Relaxed structures from a DFT study of an O vacancy near the interface of SiO2 on the polar faces of 4H-SiC

They can include metastable forms and reference structures, such as a clean host or a free molecule. Learned potentials proposed many of the starting structures, and made any amorphous part.

A reaction's end (C91H10O63Si120), relaxed in r2SCAN:
284
Lattice="11.0972 0 0 -0.4268 11.089 0 -0.8096 0.6209 25.9901" pbc="T T T"
C 4.082 4.634 0.495
C 4.961 1.631 0.626
C 3.188 7.63 0.609
C 10.87 0.118 0.749
C 7.983 1.05 0.718
C 1.905 2.386 0.744
C 0.992 5.31 0.711
C 6.176 6.866 0.688
C 8.295 9.033 0.687
C 2.337 10.569 0.743
C 10.033 3.061 0.77
C 7.052 3.896 0.766
C 9.204 6.076 0.799
C 0.201 8.295 0.789
C 5.322 9.818 0.771
Si 3.648 2.895 1.216
Si 2.773 5.857 1.156
Si 6.617 2.179 1.336
Si 5.757 5.134 1.285
Si 7.871 7.327 1.339
Si 4.895 8.088 1.32
Si 1.914 8.825 1.327
Si 7.052 10.327 1.254
Si 4.054 11.046 1.349
Si 1.477 0.666 1.366
Si 0.625 3.586 1.367
Si 8.757 4.325 1.375
Si -0.206 6.592 1.424
Si 10.001 9.505 1.363
Si 9.652 1.372 1.478
C 3.635 2.898 3.149
C 2.765 5.846 3.114
C 1.482 0.671 3.248
C 6.608 2.154 3.224
C 0.633 3.613 3.248
C 5.742 5.114 3.186
C 7.888 7.322 3.223
C 4.89 8.074 3.206
C 1.919 8.809 3.218
C 10.013 9.525 3.247
C 7.048 10.316 3.179
C 4.048 11.039 3.23
C 9.615 1.392 3.316
C 8.749 4.361 3.25
C -0.208 6.575 3.278
Si 3.197 1.18 3.847
Si 5.322 3.388 3.832
Si 2.354 4.127 3.809
Si 7.45 5.597 3.845
Si 4.461 6.343 3.815
Si 1.51 7.075 3.841
Si 6.603 8.574 3.826
Si 6.183 0.432 3.851
Si 0.223 1.899 3.909
Si 8.311 2.636 3.879
Si 10.458 4.847 3.881
Si 9.594 7.808 3.878
Si 3.619 9.309 3.855
Si 0.631 10.029 3.869
Si 8.738 10.755 3.887
C 6.176 0.419 5.746
C 5.319 3.381 5.736
C 2.351 4.126 5.726
C 7.449 5.597 5.739
C 4.461 6.344 5.722
C 1.501 7.075 5.74
C 6.597 8.567 5.728
C 3.191 1.174 5.752
C 0.208 1.899 5.786
C 8.304 2.633 5.762
C 10.45 4.85 5.762
C 9.592 7.809 5.763
C 3.614 9.305 5.752
C 0.629 10.031 5.766
C 8.731 10.757 5.77
Si 1.488 0.67 6.399
Si 9.585 1.397 6.381
Si 6.591 2.139 6.373
Si 3.619 2.893 6.382
Si 0.646 3.629 6.377
Si 8.734 4.362 6.368
Si 5.735 5.112 6.357
Si 2.769 5.844 6.377
Si -0.21 6.579 6.367
Si 7.87 7.328 6.358
Si 4.89 8.068 6.366
Si 1.914 8.8 6.385
Si 10.017 9.533 6.393
Si 7.021 10.279 6.39
Si 4.043 11.028 6.386
C 8.732 4.358 8.247
C 5.727 5.112 8.243
C -0.211 6.582 8.245
C 7.863 7.333 8.236
C 1.48 0.671 8.291
C 9.578 1.393 8.256
C 6.581 2.128 8.259
C 3.614 2.886 8.286
C 0.646 3.628 8.258
C 2.76 5.842 8.279
C 4.887 8.065 8.264
C 1.908 8.799 8.278
C 10.012 9.537 8.28
C 7.014 10.281 8.284
C 4.035 11.023 8.286
Si 6.992 3.859 8.841
Si 9.162 6.115 8.828
Si 7.874 0.92 8.916
Si 4.882 1.653 8.943
Si 1.91 2.401 8.929
Si 10.039 3.108 8.853
Si 4.033 4.607 8.922
Si 1.053 5.346 8.913
Si 6.163 6.832 8.889
Si 3.188 7.566 8.917
Si 0.198 8.302 8.902
Si 8.295 9.047 8.902
Si 5.307 9.786 8.924
Si 2.331 10.524 8.92
Si -0.664 11.268 8.91
C 10.046 3.096 10.716
C 6.978 3.849 10.694
C 9.157 6.119 10.678
C 7.871 0.924 10.828
C 1.902 2.407 10.841
C 4.031 4.605 10.835
C 1.046 5.34 10.825
C 6.158 6.829 10.789
C 3.185 7.566 10.825
C 0.188 8.295 10.794
C 8.288 9.045 10.798
C 5.3 9.785 10.831
C 2.32 10.524 10.812
C -0.673 11.274 10.804
C 4.873 1.65 10.878
Si 8.726 4.354 11.112
Si 1.465 0.673 11.427
Si 5.764 5.091 11.401
Si -0.263 6.56 11.404
Si 7.874 7.298 11.392
Si 1.889 8.798 11.429
Si 10.005 9.542 11.4
Si 7.011 10.28 11.444
Si 9.58 1.426 11.458
Si 6.599 2.164 11.462
Si 3.592 2.896 11.521
Si 0.597 3.619 11.469
Si 2.758 5.842 11.463
Si 4.892 8.059 11.47
Si 4.011 10.999 11.496
C 8.728 4.337 12.838
C 1.462 0.67 13.289
C 5.803 5.077 13.285
C -0.294 6.531 13.309
C 7.887 7.268 13.287
C 1.866 8.794 13.306
C 10.001 9.555 13.268
C 7.004 10.279 13.332
C 9.571 1.451 13.437
C 6.607 2.176 13.398
C 0.553 3.62 13.429
C 2.772 5.856 13.37
C 4.903 8.052 13.414
C 4.002 10.981 13.426
C 3.566 2.911 13.501
Si 7.625 5.437 13.811
Si 8.344 2.877 13.896
Si 10.184 4.791 13.867
Si 4.542 6.296 13.939
Si 1.411 7.071 13.909
Si 9.582 7.812 13.851
Si 0.598 10.036 13.902
Si 8.713 10.776 13.931
Si 6.155 0.427 13.982
Si 3.135 1.133 14.019
Si 0.21 1.864 14.015
Si 5.335 3.41 13.986
Si 6.645 8.525 13.963
Si 3.544 9.215 14.05
Si 2.231 4.197 14.061
C 8.708 4.408 15.164
H 1.258 7.144 15.358
O 9.516 7.942 15.481
O 6.043 0.435 15.6
O 5.498 3.627 15.619
O 4.769 6.161 15.574
O 6.961 8.562 15.596
O 0.624 10.178 15.552
O 8.712 10.519 15.562
O 2.897 0.982 15.655
O 0.392 1.634 15.678
O 1.962 4.516 15.676
O 3.315 8.946 15.67
Si 8.459 9.006 16.121
Si 1.46 0.496 16.286
H 8.688 4.452 16.25
Si 5.166 4.913 16.546
H 10.353 1.777 17.059
Si 2.376 5.159 17.111
Si 6.186 0.766 17.162
O 2.411 6.788 17.159
Si 3.086 8.291 17.151
O 7.394 1.826 17.328
O 3.846 4.578 17.421
O 4.837 1.462 17.746
O 6.236 5.263 17.7
O 8.719 8.965 17.681
O 4.568 8.18 17.784
O 9.97 1.561 17.921
O 6.05 10.44 17.905
O 1.031 11.416 17.898
O 2.122 9.177 18.105
O 1.465 4.627 18.342
Si 8.568 2.172 18.384
H 0.947 7.19 18.522
O 8.685 3.79 18.559
O 8.811 6.495 18.747
Si 5.553 9.099 18.675
Si 8.396 8.045 18.964
Si 4.463 2.199 19.142
Si 1.282 10.239 19.068
O 2.892 2.577 19.217
O 0.35 7.45 19.229
O 6.787 8.177 19.163
Si 5.817 5.016 19.291
O 5.38 3.472 19.449
Si 8.626 5.09 19.53
Si 1.82 3.695 19.64
H 4.781 5.94 19.742
O 8.153 1.425 19.759
H 0.631 6.94 20.001
O 4.71 9.554 19.958
O 0.447 3.026 20.175
O 7.151 5.179 20.196
O 9.182 8.732 20.177
O 4.818 1.146 20.303
O 2.349 10.62 20.289
Si -0.74 9.776 20.602
O 9.743 4.902 20.686
Si 3.936 10.743 20.703
O 2.409 4.597 20.885
Si 8.738 1.114 21.229
O 9.483 11.069 21.162
Si -0.576 3.616 21.302
O 9.467 2.485 21.728
O 1.077 6.649 21.761
O -0.056 9.038 21.912
O 7.423 0.787 22.161
Si 1.649 5.188 22.199
O 4.514 10.644 22.221
O 0.379 4.197 22.506
Si 0.241 7.678 22.71
Si 5.655 11.487 23.028
O 9.996 6.872 23.19
O 2.534 5.457 23.522
O 5.269 1.571 23.772
O 1.185 7.938 24.004
O 8.87 4.494 24.086
O 4.182 3.702 24.223
O 2.666 1.593 24.344
O 9.792 2.053 24.309
O 5.091 6.003 24.295
O 3.964 8.2 24.255
O 6.703 8.248 24.268
O 2.414 10.133 24.327
O 8.73 10.392 24.317
O 6.172 10.649 24.301
O 0.025 11.26 24.319
Si 9.622 5.921 24.448
Si 3.709 5.165 24.607
Si 4.133 2.195 24.72
Si 5.343 7.522 24.809
Si 2.47 8.577 24.75
Si 7.34 9.676 24.822
Si 1.526 11.338 24.89
Si 9.654 11.643 24.873
Si 8.822 3.148 25.029
O 7.467 2.161 25.308
O -0.065 5.696 25.265
O 8.577 6.792 25.341
H 1.012 3.016 25.639
H 6.271 4.503 25.662
H -0.63 8.867 25.684
H 4.48 10.449 25.668

A reaction's end (C91H10O63Si120), relaxed in r2SCAN:
284
Lattice="11.0972 0 0 -0.4268 11.089 0 -0.8096 0.6209 25.9901" pbc="T T T"
C 4.038 4.642 0.505
C 3.153 7.636 0.627
C 7.935 1.05 0.731
C 4.893 1.65 0.667
C 0.952 5.308 0.723
C 6.135 6.868 0.699
C 8.245 9.034 0.697
C 10.83 0.12 0.767
C 1.862 2.39 0.765
C 9.991 3.058 0.778
C 7.011 3.896 0.774
C 9.162 6.072 0.813
C 0.162 8.294 0.8
C 5.284 9.827 0.774
C 2.292 10.564 0.762
Si 3.597 2.911 1.248
Si 2.735 5.862 1.166
Si 6.571 2.182 1.345
Si 5.718 5.136 1.291
Si 7.832 7.327 1.347
Si 4.86 8.094 1.329
Si 1.874 8.823 1.343
Si 7.012 10.329 1.267
Si 1.437 0.668 1.382
Si 0.583 3.586 1.38
Si 8.717 4.322 1.387
Si -0.245 6.59 1.43
Si 9.96 9.504 1.37
Si 4.01 11.048 1.362
Si 9.611 1.372 1.49
C 2.738 5.847 3.122
C 6.58 2.155 3.233
C 3.604 2.905 3.169
C 5.716 5.114 3.192
C 7.864 7.322 3.23
C 4.867 8.077 3.213
C 1.892 8.808 3.23
C 7.021 10.316 3.188
C 4.021 11.038 3.24
C 1.455 0.672 3.26
C 9.588 1.392 3.326
C 0.604 3.613 3.259
C 8.723 4.358 3.259
C -0.233 6.574 3.284
C 9.987 9.523 3.253
Si 5.298 3.39 3.841
Si 2.327 4.131 3.821
Si 7.427 5.597 3.85
Si 4.438 6.344 3.818
Si 1.486 7.074 3.847
Si 6.582 8.574 3.831
Si 6.159 0.432 3.857
Si 3.172 1.181 3.856
Si 0.198 1.899 3.917
Si 8.286 2.635 3.887
Si 10.433 4.846 3.888
Si 9.572 7.806 3.883
Si 3.595 9.309 3.862
Si 0.607 10.029 3.876
Si 8.716 10.754 3.893
C 6.167 0.417 5.75
C 5.309 3.38 5.741
C 2.339 4.126 5.732
C 7.44 5.595 5.742
C 4.451 6.342 5.724
C 1.491 7.073 5.744
C 6.589 8.565 5.731
C 3.18 1.173 5.758
C 0.197 1.898 5.792
C 8.294 2.631 5.768
C 10.44 4.849 5.767
C 9.584 7.807 5.765
C 3.605 9.304 5.756
C 0.619 10.03 5.771
C 8.722 10.755 5.774
Si 1.479 0.669 6.401
Si 9.577 1.395 6.385
Si 6.584 2.137 6.375
Si 3.61 2.893 6.384
Si 0.638 3.629 6.38
Si 8.727 4.36 6.371
Si 5.728 5.109 6.356
Si 2.761 5.843 6.378
Si -0.217 6.578 6.368
Si 7.866 7.327 6.358
Si 4.884 8.066 6.365
Si 1.906 8.798 6.385
Si 10.009 9.531 6.395
Si 7.015 10.278 6.39
Si 4.035 11.026 6.386
C 8.739 4.355 8.249
C 5.734 5.106 8.239
C -0.204 6.579 8.245
C 7.873 7.33 8.233
C 1.485 0.669 8.291
C 9.584 1.39 8.258
C 6.588 2.125 8.258
C 3.619 2.884 8.284
C 0.651 3.626 8.26
C 2.766 5.838 8.277
C 4.896 8.062 8.259
C 1.914 8.796 8.275
C 10.018 9.534 8.28
C 7.023 10.279 8.281
C 4.041 11.021 8.282
Si 7.003 3.855 8.838
Si 9.173 6.111 8.828
Si 7.883 0.916 8.914
Si 4.89 1.652 8.937
Si 1.917 2.399 8.928
Si 10.048 3.104 8.854
Si 4.042 4.605 8.917
Si 1.061 5.343 8.912
Si 6.177 6.825 8.878
Si 3.197 7.562 8.908
Si 0.206 8.298 8.899
Si 8.305 9.044 8.901
Si 5.318 9.784 8.914
Si 2.34 10.522 8.913
Si -0.656 11.264 8.91
C 10.068 3.09 10.717
C 7.004 3.843 10.69
C 9.182 6.113 10.678
C 7.894 0.919 10.825
C 1.922 2.404 10.838
C 4.054 4.602 10.827
C 1.068 5.336 10.825
C 6.191 6.817 10.768
C 3.211 7.561 10.809
C 0.209 8.289 10.79
C 8.311 9.04 10.796
C 5.327 9.782 10.815
C 2.344 10.521 10.802
C -0.652 11.269 10.803
C 4.896 1.65 10.867
Si 8.751 4.349 11.11
Si 1.489 0.668 11.418
Si 5.791 5.085 11.387
Si -0.238 6.556 11.407
Si 7.902 7.292 11.387
Si 4.931 8.046 11.432
Si 1.915 8.792 11.408
Si 10.03 9.535 11.4
Si 7.036 10.276 11.439
Si 9.603 1.42 11.458
Si 6.623 2.159 11.454
Si 3.615 2.894 11.511
Si 0.62 3.615 11.469
Si 2.783 5.839 11.453
Si 4.042 10.999 11.473
C 8.765 4.332 12.835
C 1.497 0.664 13.278
C 5.839 5.069 13.269
C -0.255 6.528 13.315
C 7.929 7.261 13.284
C 4.968 8.032 13.344
C 1.912 8.788 13.279
C 10.04 9.547 13.27
C 7.044 10.276 13.328
C 9.605 1.445 13.438
C 6.642 2.17 13.387
C 0.587 3.615 13.434
C 2.809 5.854 13.359
C 4.05 10.979 13.396
C 3.6 2.909 13.487
Si 7.659 5.431 13.805
Si 8.377 2.872 13.891
Si 10.218 4.786 13.869
Si 4.583 6.292 13.907
Si 1.456 7.071 13.904
Si 9.62 7.806 13.861
Si 6.69 8.519 13.948
Si 3.623 9.197 13.948
Si 0.648 10.025 13.882
Si 8.753 10.769 13.935
Si 6.197 0.424 13.977
Si 3.179 1.127 13.991
Si 0.245 1.856 14.013
Si 5.371 3.404 13.967
Si 2.269 4.198 14.06
C 8.736 4.401 15.161
H 1.32 7.164 15.355
O 4.814 6.157 15.546
O 9.55 7.937 15.494
O 3.539 8.829 15.534
O 0.704 10.152 15.532
O 6.094 0.448 15.597
O 2.955 0.981 15.625
O 5.542 3.62 15.599
O 7.001 8.562 15.583
O 8.754 10.512 15.567
O 0.432 1.609 15.676
O 2.011 4.538 15.674
Si 8.493 9.002 16.136
Si 1.524 0.484 16.245
H 8.712 4.44 16.248
Si 5.217 4.908 16.521
Si 3.409 8.199 17.009
H 10.374 1.746 17.131
Si 2.439 5.184 17.108
O 2.545 6.816 17.149
Si 6.221 0.778 17.164
O 7.44 1.822 17.361
O 3.902 4.573 17.405
O 4.871 1.504 17.717
O 6.297 5.261 17.665
O 4.857 8.04 17.694
O 8.74 8.971 17.703
O 2.723 9.367 17.859
O 6.076 10.446 17.908
O 1.141 11.377 17.854
O 10.001 1.563 18.004
O 1.513 4.676 18.334
Si 8.594 2.192 18.437
O 8.724 3.819 18.57
Si 5.642 9.073 18.666
O 8.979 6.557 18.81
H 0.713 8.147 18.832
Si 1.676 10.135 18.79
Si 8.453 8.086 19.019
Si 4.512 2.232 19.125
O 0.517 9.041 19.125
O 6.857 8.18 19.231
O 2.953 2.652 19.255
Si 5.866 5.035 19.257
O 5.464 3.482 19.443
Si 8.684 5.128 19.536
Si 1.86 3.766 19.654
H 4.808 5.94 19.695
O 8.147 1.48 19.824
O 4.749 9.511 19.929
O 4.876 1.132 20.239
O 0.493 3.076 20.185
O 7.194 5.258 20.154
O 2.416 10.608 20.173
O 9.149 8.764 20.282
H -0.299 10.858 20.329
Si 3.987 10.735 20.643
O 9.757 4.909 20.715
O 2.407 4.715 20.881
Si 9.944 9.93 21.063
Si -0.539 3.637 21.318
Si 8.511 1.262 21.382
O 9.518 2.49 21.748
O 8.81 10.936 21.675
O 1.011 6.761 21.765
O 7.129 1.234 22.238
Si 1.621 5.307 22.181
O -0.294 9.121 22.188
O 4.481 10.674 22.188
O 0.401 4.254 22.51
Si 0.153 7.698 22.781
Si 5.529 11.562 23.07
O 9.938 6.824 23.213
O 2.515 5.555 23.508
O 5.088 1.488 23.933
O 8.819 4.466 24.093
O 1.121 7.94 24.066
O 4.071 3.707 24.22
O 6.18 10.658 24.224
O 9.728 2.027 24.319
O 5.057 5.997 24.313
O 3.918 8.201 24.27
O 6.656 8.245 24.285
O 2.375 10.146 24.339
O -0.032 11.232 24.335
O 2.522 1.634 24.403
O 8.709 10.352 24.381
Si 9.572 5.886 24.47
Si 3.653 5.189 24.607
Si 3.984 2.228 24.792
Si 5.298 7.52 24.822
Si 2.425 8.586 24.77
Si 7.293 9.674 24.827
Si 1.461 11.331 24.912
Si 9.608 11.626 24.897
Si 8.77 3.129 25.041
O 7.409 2.158 25.321
O -0.111 5.671 25.282
O 8.526 6.764 25.355
H 0.976 3.022 25.66
H 6.234 4.503 25.669
H -0.663 8.868 25.695
H 4.446 10.465 25.671

A reaction's end (C91H10O63Si120), relaxed in HSE06:
284
Lattice="11.0972 0 0 -0.4268 11.089 0 -0.8096 0.6209 25.9901" pbc="T T T"
C 4.08 4.634 0.507
C 4.964 1.631 0.641
C 3.185 7.63 0.624
C 7.986 1.058 0.73
C 0.989 5.31 0.722
C 6.172 6.867 0.705
C 8.292 9.039 0.703
C 10.87 0.121 0.771
C 1.906 2.386 0.763
C 10.034 3.062 0.795
C 7.051 3.898 0.784
C 9.204 6.078 0.805
C 0.2 8.297 0.808
C 5.324 9.821 0.785
C 2.338 10.571 0.763
Si 3.651 2.895 1.23
Si 2.77 5.856 1.171
Si 5.754 5.134 1.298
Si 7.87 7.329 1.35
Si 4.892 8.09 1.334
Si 1.913 8.826 1.344
Si 7.053 10.335 1.271
Si 1.477 0.668 1.387
Si 6.618 2.181 1.355
Si 0.627 3.587 1.387
Si 8.756 4.329 1.392
Si -0.208 6.592 1.44
Si 9.998 9.507 1.38
Si 4.055 11.048 1.364
Si 9.652 1.374 1.5
C 2.764 5.846 3.124
C 6.608 2.155 3.239
C 3.636 2.899 3.16
C 5.74 5.115 3.197
C 7.888 7.324 3.233
C 4.889 8.076 3.217
C 1.918 8.809 3.232
C 7.047 10.318 3.191
C 4.049 11.04 3.242
C 1.482 0.672 3.264
C 9.615 1.393 3.334
C 0.634 3.614 3.264
C 8.749 4.363 3.264
C -0.208 6.576 3.292
C 10.012 9.526 3.26
Si 5.322 3.389 3.843
Si 2.356 4.128 3.819
Si 4.46 6.345 3.823
Si 6.603 8.576 3.833
Si 6.183 0.432 3.862
Si 3.198 1.182 3.857
Si 0.223 1.899 3.921
Si 8.311 2.637 3.89
Si 10.458 4.848 3.892
Si 7.449 5.599 3.853
Si 1.51 7.075 3.85
Si 9.593 7.808 3.888
Si 3.619 9.311 3.865
Si 0.63 10.029 3.88
Si 8.738 10.755 3.898
C 5.319 3.382 5.742
C 2.352 4.126 5.731
C 7.448 5.597 5.744
C 4.46 6.345 5.726
C 1.502 7.074 5.745
C 6.596 8.567 5.732
C 6.176 0.418 5.753
C 3.191 1.174 5.759
C 0.208 1.898 5.794
C 8.303 2.633 5.769
C 10.45 4.85 5.769
C 9.591 7.809 5.769
C 3.614 9.306 5.758
C 0.628 10.031 5.773
C 8.73 10.756 5.778
Si 1.488 0.669 6.403
Si 9.585 1.396 6.384
Si 6.591 2.139 6.376
Si 3.619 2.893 6.387
Si 0.647 3.629 6.38
Si 8.733 4.362 6.371
Si 5.734 5.112 6.358
Si 2.769 5.844 6.381
Si -0.209 6.579 6.368
Si 7.869 7.329 6.359
Si 4.89 8.069 6.368
Si 1.914 8.8 6.388
Si 10.016 9.533 6.397
Si 7.02 10.279 6.394
Si 4.043 11.028 6.39
C 8.732 4.357 8.247
C 5.726 5.112 8.241
C -0.21 6.582 8.243
C 7.862 7.333 8.233
C 1.481 0.67 8.292
C 9.578 1.391 8.255
C 6.58 2.127 8.258
C 3.614 2.885 8.286
C 0.647 3.627 8.257
C 2.761 5.841 8.279
C 4.887 8.065 8.263
C 1.908 8.798 8.277
C 10.012 9.536 8.28
C 7.013 10.281 8.284
C 4.034 11.022 8.286
Si 10.041 3.106 8.847
Si 6.99 3.858 8.834
Si 9.163 6.115 8.82
Si 7.873 0.919 8.914
Si 4.881 1.652 8.943
Si 1.91 2.4 8.928
Si 4.033 4.606 8.919
Si 1.053 5.345 8.91
Si 6.162 6.831 8.885
Si 3.188 7.565 8.914
Si 0.198 8.301 8.898
Si 8.295 9.046 8.899
Si 5.306 9.785 8.921
Si 2.332 10.523 8.917
Si -0.664 11.267 8.907
C 10.048 3.092 10.707
C 6.976 3.846 10.684
C 9.158 6.118 10.667
C 7.871 0.923 10.822
C 1.902 2.405 10.835
C 4.031 4.602 10.827
C 1.047 5.338 10.818
C 6.157 6.827 10.78
C 3.186 7.564 10.818
C 0.189 8.292 10.787
C 8.287 9.044 10.79
C 5.299 9.784 10.826
C 2.321 10.522 10.806
C -0.673 11.273 10.797
C 4.872 1.648 10.873
Si 8.726 4.352 11.089
Si 1.465 0.671 11.416
Si 5.764 5.09 11.389
Si -0.263 6.557 11.393
Si 7.874 7.296 11.379
Si 1.89 8.796 11.418
Si 10.005 9.539 11.387
Si 7.01 10.279 11.434
Si 9.58 1.424 11.451
Si 6.598 2.163 11.453
Si 3.592 2.894 11.514
Si 0.597 3.617 11.46
Si 2.758 5.84 11.452
Si 4.891 8.057 11.46
Si 4.011 10.998 11.49
C 8.729 4.333 12.812
C 1.461 0.668 13.275
C 5.806 5.076 13.269
C -0.294 6.525 13.292
C 7.888 7.263 13.269
C 1.866 8.791 13.293
C 10.001 9.551 13.252
C 7.003 10.277 13.319
C 9.569 1.448 13.423
C 6.608 2.175 13.385
C 0.551 3.617 13.416
C 2.774 5.854 13.354
C 4.903 8.05 13.399
C 4.002 10.979 13.419
C 3.565 2.91 13.489
Si 10.182 4.787 13.842
Si 7.627 5.432 13.786
Si 9.582 7.807 13.83
Si 8.345 2.877 13.871
Si 4.543 6.293 13.921
Si 1.411 7.066 13.891
Si 6.647 8.521 13.941
Si 0.598 10.034 13.885
Si 8.713 10.769 13.915
Si 6.156 0.427 13.972
Si 3.132 1.131 14.007
Si 0.208 1.86 14.001
Si 5.336 3.411 13.969
Si 2.23 4.197 14.046
Si 3.543 9.211 14.037
C 8.709 4.405 15.129
H 1.261 7.136 15.34
O 9.517 7.932 15.458
O 0.622 10.175 15.53
O 8.713 10.503 15.541
O 6.054 0.444 15.589
O 2.887 0.979 15.639
O 5.5 3.632 15.598
O 4.772 6.158 15.552
O 6.965 8.552 15.569
O 0.387 1.626 15.661
O 1.96 4.521 15.657
O 3.313 8.94 15.655
Si 8.459 8.991 16.096
H 8.691 4.448 16.214
Si 1.453 0.489 16.267
Si 5.164 4.914 16.525
H 10.35 1.794 17.042
Si 2.376 5.163 17.091
O 2.408 6.791 17.14
Si 3.081 8.292 17.137
Si 6.183 0.769 17.153
O 7.397 1.813 17.335
O 3.844 4.582 17.396
O 4.837 1.474 17.729
O 6.227 5.259 17.684
O 8.708 8.939 17.654
O 4.556 8.19 17.781
O 9.975 1.588 17.907
O 6.029 10.442 17.896
O 1.022 11.4 17.878
O 2.114 9.172 18.088
O 1.474 4.635 18.327
Si 8.571 2.178 18.381
H 0.959 7.188 18.539
O 8.67 3.795 18.55
Si 5.545 9.103 18.671
O 8.807 6.492 18.761
Si 8.388 8.043 18.951
Si 4.455 2.203 19.124
Si 1.282 10.232 19.055
O 2.887 2.585 19.204
O 0.373 7.453 19.249
O 6.782 8.186 19.152
Si 5.804 5.015 19.273
O 5.367 3.474 19.438
Si 8.61 5.084 19.532
Si 1.821 3.707 19.626
H 4.768 5.94 19.723
O 8.177 1.433 19.761
H 0.669 6.967 20.026
O 4.715 9.554 19.962
O 9.18 8.74 20.149
O 0.448 3.045 20.158
O 7.132 5.178 20.183
O 4.806 1.145 20.278
O 2.352 10.612 20.271
Si -0.737 9.764 20.596
O 9.714 4.878 20.694
Si 3.935 10.746 20.692
O 2.41 4.604 20.874
Si 8.752 1.107 21.229
O 9.486 11.053 21.157
Si -0.572 3.61 21.296
O 9.5 2.461 21.737
O 1.082 6.644 21.773
O -0.069 9.016 21.906
O 7.428 0.791 22.154
Si 1.656 5.181 22.196
O 4.516 10.668 22.208
O 0.388 4.191 22.491
Si 0.244 7.669 22.72
Si 5.661 11.495 23.022
O 10.007 6.861 23.213
O 2.541 5.435 23.52
O 5.278 1.571 23.784
O 1.191 7.941 24.006
O 8.871 4.493 24.119
O 4.194 3.701 24.244
O 9.781 2.052 24.336
O 5.083 6.009 24.312
O 3.961 8.206 24.276
O 6.7 8.25 24.298
O 2.405 10.134 24.348
O 8.732 10.394 24.348
O 6.178 10.648 24.289
O 0.025 11.275 24.345
O 2.676 1.591 24.365
Si 9.625 5.919 24.472
Si 3.709 5.161 24.617
Si 4.142 2.193 24.734
Si 5.336 7.526 24.829
Si 2.466 8.58 24.766
Si 7.336 9.682 24.838
Si 1.526 11.344 24.911
Si 9.653 11.647 24.899
Si 8.821 3.147 25.058
O 7.468 2.165 25.346
O -0.069 5.699 25.296
O 8.583 6.789 25.364
H 1.012 3.012 25.659
H 6.269 4.504 25.68
H -0.632 8.871 25.704
H 4.485 10.452 25.683
